Relaxed surfaces of Cs3MoF6 (Fm-3m)

Miller indices refer to the conventional cell with roughly a = 9.7 Å. A slab's termination, or an adsorbate's site, needn't be the most stable one. Unless it was free, the lattice is the bulk crystal's, which may come from another functional.

A (111) slab (12 Cs, 24 F and 4 Mo atoms, net moment 12 μB), relaxed in r2SCAN+U with the first 18 atoms held:
40
Lattice="6.8495 0 0 0 11.8637 0 0 0 27.5652" pbc="T T F"
F 3.425 0.293 12.177
F 1.966 2.819 12.177
F 4.883 2.819 12.177
F 0 6.225 12.177
F 1.458 8.751 12.177
F 5.391 8.751 12.177
Cs 0 0 12.384
Cs 3.425 5.932 12.384
Cs 0 3.955 13.783
Cs 3.425 9.886 13.783
Cs 3.425 1.977 15.181
Cs 0 7.909 15.181
F 0 1.684 15.388
F 1.966 5.09 15.388
F 4.883 5.09 15.388
F 3.425 7.616 15.388
F 1.458 11.022 15.388
F 5.391 11.022 15.388
Cs 0 0.04 8.223
F 1.89 1.115 9.833
F 4.959 1.115 9.833
F 0 9.663 9.831
F 3.425 3.736 9.908
Cs 0 4.246 9.927
F 1.521 7.039 9.902
F 5.328 7.039 9.902
Cs 3.425 9.337 9.952
Mo 3.425 1.988 10.966
Mo 0 7.907 10.976
Mo 3.425 5.934 16.589
Mo 0 11.853 16.599
Cs 0 4.504 17.613
Cs 3.425 9.595 17.638
F 1.535 0.862 17.732
F 5.315 0.862 17.732
F 3.425 4.178 17.734
F 1.903 6.802 17.663
F 4.946 6.802 17.663
F 0 10.105 17.657
Cs 3.425 1.937 19.342

A (111) slab (6 Cs, 12 F and 2 Mo atoms, net moment 6 μB), relaxed in r2SCAN+U with the first 10 atoms held:
20
Lattice="6.8495 0 0 -3.4247 5.9318 0 0 0 26.167" pbc="T T F"
F 0 2.27 10.779
F -1.458 4.797 10.779
F 1.458 4.797 10.779
Cs 3.425 1.977 10.986
Cs 0 0 12.384
Cs 0 3.955 13.783
F 1.966 1.135 13.99
F 4.883 1.135 13.99
F 3.425 3.661 13.99
Mo 3.425 1.977 15.181
Cs 0 0 8.307
F -1.515 3.08 8.589
F 1.515 3.08 8.589
F 0 5.704 8.589
Mo 0 3.955 9.573
Cs 0 0 16.028
F 3.425 0.214 16.318
F 1.897 2.859 16.318
F 4.952 2.859 16.318
Cs 0 3.955 18.052

A (110) slab (9 Cs, 18 F and 3 Mo atoms, net moment 9 μB), relaxed in r2SCAN+U with the first 10 atoms held:
30
Lattice="6.8495 0 0 0 9.6866 0 0 0 26.1464" pbc="T T F"
F 1.458 4.843 11.615
F 5.391 4.843 11.615
Cs 0 0 13.073
Cs 3.425 2.422 13.073
F 0 2.781 13.073
Mo 0 4.843 13.073
F 0 6.906 13.073
Cs 3.425 7.265 13.073
F 1.458 4.843 14.532
F 5.391 4.843 14.532
F 1.794 0 8.486
F 5.056 0 8.486
Cs 3.425 4.843 9.555
Mo 3.425 0 9.734
Cs 0 1.983 9.774
Cs 0 7.703 9.774
F 3.425 2.081 9.861
F 3.425 7.606 9.861
F 1.958 0 11.197
F 4.892 0 11.197
F 1.958 0 14.949
F 4.892 0 14.949
F 3.425 2.081 16.286
F 3.425 7.606 16.286
Mo 3.425 0 16.412
Cs 0 1.983 16.373
Cs 0 7.703 16.373
Cs 3.425 4.843 16.592
F 1.794 0 17.661
F 5.056 0 17.661

A (331) slab (15 Cs, 30 F and 5 Mo atoms, net moment 15 μB), relaxed in r2SCAN+U with the first 19 atoms held:
50
Lattice="6.8495 0 0 3.4247 14.9281 0 0 0 28.1081" pbc="T T F"
F 6.849 4.278 12.305
Cs 3.425 3.928 12.387
F 4.883 11.451 12.635
F 8.816 11.451 12.635
Cs 6.849 1.571 12.943
F 5.391 6.62 13.251
F 8.308 6.62 13.251
Cs 6.849 14.142 13.499
F 3.425 13.793 13.581
Mo 3.425 11.785 14.054
F 3.425 9.778 14.527
Cs 6.849 9.428 14.61
F 1.966 2.022 14.857
F 4.883 2.022 14.857
Cs 3.425 7.071 15.165
F 4.883 12.12 15.474
F 8.816 12.12 15.474
Cs 6.849 4.714 15.721
F 3.425 4.365 15.803
F 1.81 0.167 8.472
F 5.039 0.167 8.472
Cs 3.425 5.398 8.544
F 3.425 2.687 8.831
Cs 6.849 2.425 8.97
Mo 3.425 0.74 9.611
Cs 3.425 13.706 10.449
F 1.559 5.983 10.454
F 5.29 5.983 10.454
F 6.849 13.795 10.516
Cs 6.849 11.017 10.689
F 1.945 1.349 10.935
F 4.905 1.349 10.935
F 6.849 8.33 11.423
Mo 6.849 6.284 11.834
Cs 3.425 8.466 11.847
Mo 3.425 2.361 16.301
F 3.425 0.304 16.633
F 5.416 8 16.808
F 8.283 8 16.808
Cs 6.849 0.701 16.874
Cs 6.849 12.535 17.513
F 1.903 2.739 17.615
F 4.947 2.739 17.615
F 6.849 5.791 18.199
Mo 6.849 7.835 18.333
F 6.849 9.928 18.378
Cs 3.425 9.563 18.464
Cs 3.425 5.34 18.956
F 5.237 7.691 19.597
F 8.462 7.691 19.597

A (100) slab (9 Cs, 18 F and 3 Mo atoms, net moment 9 μB), relaxed in r2SCAN+U with the first 14 atoms held:
30
Lattice="6.8495 0 0 0 6.8495 0 0 0 30.91" pbc="T T F"
F 0 0 12.674
Cs 3.425 0 13.033
Cs 0 3.425 13.033
F 3.425 3.425 13.392
Cs 0 0 15.455
F 1.966 1.966 15.455
F 4.883 1.966 15.455
Mo 3.425 3.425 15.455
F 1.966 4.883 15.455
F 4.883 4.883 15.455
F 3.425 3.425 17.518
Cs 3.425 0 17.877
Cs 0 3.425 17.877
F 0 0 18.236
F 0 0 8.574
Cs 3.425 0 8.789
Mo 0 0 10.619
Cs 3.425 3.425 10.561
F 1.558 1.375 10.697
F 5.291 1.375 10.697
F 1.558 5.475 10.697
F 5.291 5.475 10.697
F 1.558 1.375 20.213
F 5.291 1.375 20.213
F 1.558 5.475 20.213
F 5.291 5.475 20.213
Mo 0 0 20.291
Cs 3.425 3.425 20.349
Cs 3.425 0 22.121
F 0 0 22.336
